Relaxed structures from a DFT study of cleavage through a sheet of interstitial H in the (111) plane of Ge (Fd-3m); 3.58 H per nm² or 1 per 2 primitive cells of the plane, neutral cell, cut between atomic planes 2.46 Å apart

They can include metastable forms, forms that only their symmetry keeps from distorting, and reference structures, such as a clean host or a free molecule. Many lattices were held, and may come from another functional. Learned potentials proposed many of the starting structures, and made any amorphous part.

A slab (20 Ge atoms, net moment 3.2 μB), relaxed in r2SCAN with the first 4 atoms held:
20
Lattice="4.017 0 0 0 6.9577 0 0 0 26.4" pbc="T T F"
Ge 0 0 12.81
Ge 2.009 3.479 12.81
Ge 2.009 1.16 13.63
Ge 0 4.638 13.63
Ge 2.009 1.151 6.248
Ge 0 4.63 6.248
Ge 0 2.31 7.023
Ge 2.009 5.789 7.023
Ge 0 2.313 9.521
Ge 2.009 5.791 9.521
Ge 2.009 3.47 10.336
Ge 0 6.949 10.336
Ge 2.009 1.168 16.104
Ge 0 4.647 16.104
Ge 0 2.326 16.919
Ge 2.009 5.805 16.919
Ge 0 2.328 19.416
Ge 2.009 5.807 19.416
Ge 0 0.009 20.191
Ge 2.009 3.488 20.191

A slab (20 Ge atoms), relaxed in r2SCAN with the first 4 atoms held:
20
Lattice="4.017 0 0 0 6.9577 0 0 0 26.4" pbc="T T F"
Ge 4.016 0 12.81
Ge 2.007 3.479 12.81
Ge 2.007 1.159 13.63
Ge 4.016 4.638 13.63
Ge 4.014 4.56 5.813
Ge 2.011 0.961 6.807
Ge 0.002 2.352 7.038
Ge 2.006 5.501 6.979
Ge 4.008 2.319 9.543
Ge 2.004 5.827 9.48
Ge 2 3.5 10.344
Ge 4.012 0 10.351
Ge 2.01 1.137 16.095
Ge 0.003 4.637 16.089
Ge 0.002 2.318 16.898
Ge 2.012 5.768 16.957
Ge 0.005 2.287 19.404
Ge 2.013 6.094 19.455
Ge 2.014 3.678 19.639
Ge 0.004 0.077 20.623

A slab (20 Ge and 1 H atoms), relaxed in r2SCAN with the first 4 atoms held:
21
Lattice="4.017 0 0 0 6.9577 0 0 0 26.4" pbc="T T F"
Ge 4.015 0 12.81
Ge 2.006 3.479 12.81
Ge 2.006 1.16 13.63
Ge 4.015 4.638 13.63
Ge 4.015 4.56 5.815
Ge 2.006 0.955 6.794
Ge 4.015 2.346 7.025
Ge 2.006 5.493 6.987
Ge 4.015 2.297 9.536
Ge 2.006 5.799 9.487
Ge 2.006 3.475 10.344
Ge 4.015 6.933 10.349
Ge 2.006 1.175 16.092
Ge 4.015 4.646 16.097
Ge 4.015 2.323 16.921
Ge 2.006 5.819 16.912
Ge 4.015 2.243 19.38
Ge 2.006 5.789 19.395
Ge 2.006 3.443 20.108
Ge 4.015 6.901 20.239
H 2.006 3.452 21.65

A slab (20 Ge and 1 H atoms, net moment 0.8 μB), relaxed in r2SCAN with the first 4 atoms held:
21
Lattice="4.017 0 0 0 6.9577 0 0 0 26.4" pbc="T T F"
Ge 4.015 0 12.81
Ge 2.006 3.479 12.81
Ge 2.006 1.16 13.63
Ge 4.015 4.638 13.63
Ge 4.013 4.568 5.81
Ge 1.998 0.974 6.785
Ge 4.008 2.362 7.03
Ge 2.004 5.514 6.986
Ge 4.015 2.31 9.54
Ge 2.005 5.815 9.48
Ge 2.006 3.492 10.345
Ge 4.013 6.948 10.349
Ge 2.011 1.16 16.092
Ge 0.003 4.637 16.093
Ge 0.002 2.315 16.917
Ge 2.011 5.801 16.91
Ge 0.003 2.309 19.378
Ge 2.012 5.813 19.387
Ge 2.011 3.484 20.136
Ge 0.003 6.957 20.195
H 2.01 3.483 21.679

A periodic cell of the crystal with a sheet of the guest (20 Ge and 1 H atoms), relaxed in r2SCAN with its height free:
21
Lattice="4.017 0 0 0 6.9577 0 -2.0085 -1.1596 16.6162" pbc="T T T"
Ge 2.025 1.531 1.096
Ge 0.016 4.578 1.233
H 2.025 -0.023 1.671
Ge 0.016 2.346 2.147
Ge 2.025 5.394 2.283
Ge 0.016 2.27 4.629
Ge 2.025 5.701 4.711
Ge 0.016 -0.055 5.452
Ge 2.025 3.391 5.507
Ge 0.016 -0.024 7.93
Ge 2.025 3.43 7.975
Ge 2.025 1.114 8.776
Ge 0.016 4.617 8.753
Ge 2.025 1.155 11.244
Ge 0.016 4.658 11.219
Ge 0.016 2.343 12.02
Ge 2.025 5.795 12.066
Ge 0.016 2.385 14.488
Ge 2.025 5.829 14.545
Ge 0.016 0.076 15.283
Ge 2.025 3.504 15.368

A periodic cell of the crystal with a sheet of the guest (20 Ge and 1 H atoms), relaxed in r2SCAN with its height free:
21
Lattice="4.017 0 0 0 6.9577 0 -2.0085 -1.1596 16.5847" pbc="T T T"
Ge 3.466 4.341 1.096
Ge 2.071 1.235 1.282
H 0.597 5.431 1.864
Ge 0.062 2.286 2.203
Ge 2.072 5.969 2.275
Ge 0.026 2.367 4.675
Ge 2.073 5.854 4.734
Ge 0.059 0.058 5.529
Ge 2.033 3.518 5.498
Ge 0.018 0.026 7.986
Ge 2.021 3.504 7.971
Ge 2.02 1.183 8.786
Ge 0.01 4.659 8.791
Ge 1.98 1.155 11.242
Ge -0.014 4.641 11.262
Ge -0.034 2.308 12.045
Ge 1.994 5.799 12.083
Ge -0.041 2.297 14.506
Ge 1.998 5.81 14.562
Ge 1.962 3.464 15.302
Ge -0.006 0.002 15.392

A periodic cell of the crystal with a sheet of the guest (20 Ge and 1 H atoms, net moment 0.5 μB), relaxed in r2SCAN with its height free:
21
Lattice="4.017 0 0 0 6.9577 0 -2.0085 -1.1596 16.7873" pbc="T T T"
Ge -0.012 4.654 1.246
Ge 1.997 1.154 1.699
Ge 1.996 5.728 2.196
Ge -0.011 2.391 2.253
Ge -0.006 2.331 4.713
Ge 2.002 5.756 4.673
Ge -0.007 -0.014 5.466
Ge 2.002 3.459 5.543
Ge -0.006 -0.014 7.949
Ge 2.002 3.453 7.992
Ge 2.003 1.132 8.804
Ge -0.006 4.624 8.772
Ge -0.01 4.617 11.22
Ge 1.998 1.133 11.287
Ge 1.999 5.748 12.045
Ge -0.01 2.318 12.083
Ge 1.998 5.698 14.503
Ge -0.015 2.356 14.56
Ge -0.01 -0.025 15.068
Ge 1.995 3.435 15.503
H -0.014 -0.026 16.775
